Relaxed structures from a DFT study of an adlayer of CN on N-terminated ε-TaN(10-11)

They can include metastable forms and reference structures, such as a clean host or a free molecule. Learned potentials proposed many of the starting structures, and made any amorphous part.

A slab (C14N62Ta48), relaxed in rev-vdW-DF2 with the first 56 atoms held:
124
Lattice="10.7408 0 0 0 10.4199 0 0 0 25" pbc="T T F"
N 3.712 1.023 6
N 9.083 3.628 6
N 3.712 6.233 6
N 9.083 8.838 6
Ta 5.541 0 6.553
Ta 0.17 2.605 6.553
Ta 5.541 5.21 6.553
Ta 0.17 7.815 6.553
Ta 2.224 0 6.961
N 7.594 0.559 6.961
Ta 7.594 2.605 6.961
N 2.224 3.164 6.961
Ta 2.224 5.21 6.961
N 7.594 5.769 6.961
Ta 7.594 7.815 6.961
N 2.224 8.374 6.961
Ta 9.648 0 7.369
Ta 4.277 2.605 7.369
Ta 9.648 5.21 7.369
Ta 4.277 7.815 7.369
N 0.735 1.023 7.922
N 6.106 3.628 7.922
N 0.735 6.233 7.922
N 6.106 8.838 7.922
N 5.292 1.023 8.447
N 10.662 3.628 8.447
N 5.292 6.233 8.447
N 10.662 8.838 8.447
Ta 7.12 0 9
Ta 1.75 2.605 9
Ta 7.12 5.21 9
Ta 1.75 7.815 9
Ta 3.803 0 9.408
N 9.174 0.559 9.408
Ta 9.174 2.605 9.408
N 3.803 3.164 9.408
Ta 3.803 5.21 9.408
N 9.174 5.769 9.408
Ta 9.174 7.815 9.408
N 3.803 8.374 9.408
Ta 0.486 0 9.816
Ta 5.857 2.605 9.816
Ta 0.486 5.21 9.816
Ta 5.857 7.815 9.816
N 2.315 1.023 10.369
N 7.685 3.628 10.369
N 2.315 6.233 10.369
N 7.685 8.838 10.369
N 6.872 1.023 10.894
N 1.501 3.628 10.894
N 6.872 6.233 10.894
N 1.501 8.838 10.894
Ta 8.7 0 11.447
Ta 3.33 2.605 11.447
Ta 8.7 5.21 11.447
Ta 3.33 7.815 11.447
N 0.018 0.594 11.83
N 5.381 3.175 11.828
Ta 5.366 5.219 11.844
Ta 10.737 7.822 11.843
N 5.385 8.38 11.834
Ta 5.38 0.006 11.872
Ta 0.011 2.623 11.88
N 0.025 5.788 11.851
Ta 7.442 7.819 12.249
Ta 2.094 0.015 12.255
Ta 7.45 2.601 12.255
Ta 2.112 5.21 12.346
N 3.917 1.023 12.829
N 3.91 6.248 12.805
N 9.265 8.854 12.829
N 9.274 3.625 12.863
N 2.983 3.532 13.238
N 3.057 8.819 13.288
N 8.393 1.009 13.442
N 8.424 6.215 13.38
Ta 10.346 0.03 13.88
Ta 4.869 2.624 13.856
Ta 10.327 5.217 13.931
Ta 4.902 7.784 13.872
N 1.631 0.587 14.164
N 6.896 3.157 14.16
Ta 6.924 5.177 14.243
N 6.895 8.359 14.185
N 1.588 5.849 14.292
Ta 1.508 7.833 14.296
Ta 6.89 10.378 14.362
Ta 1.64 2.578 14.486
Ta 8.838 2.739 14.813
Ta 8.862 7.958 14.75
Ta 3.613 10.298 14.959
N 5.357 1.133 15.276
N 10.727 3.667 15.344
N 5.474 6.261 15.308
N 10.7 8.89 15.292
C 3.729 3.425 15.436
C 3.473 8.015 15.646
C 9.983 0.962 15.736
Ta 3.399 5.816 15.67
C 9.834 6.144 15.801
N 2.471 8.808 15.849
N 2.676 3.877 15.901
C 7.593 4.431 16.157
C 8.038 9.342 16.186
C 6.115 6.838 16.341
C 2.552 1.064 16.405
C 5.486 1.714 16.491
N 7.325 10.241 16.515
C 0.097 9.162 16.611
N 9.509 1.488 16.686
C 0.046 3.903 16.675
N 9.359 6.823 16.653
N 1.658 1.744 16.759
N 8.059 3.544 16.792
C 4.484 9.776 16.923
C 2.006 6.428 17.127
N 6.725 7.346 17.206
N 5.567 2.275 17.514
C 4.241 5.404 17.574
N 0.192 9.419 17.747
N 0.073 4.072 17.83
N 1.25 6.737 17.966
N 4.791 9.448 18.003
N 4.748 5.115 18.59
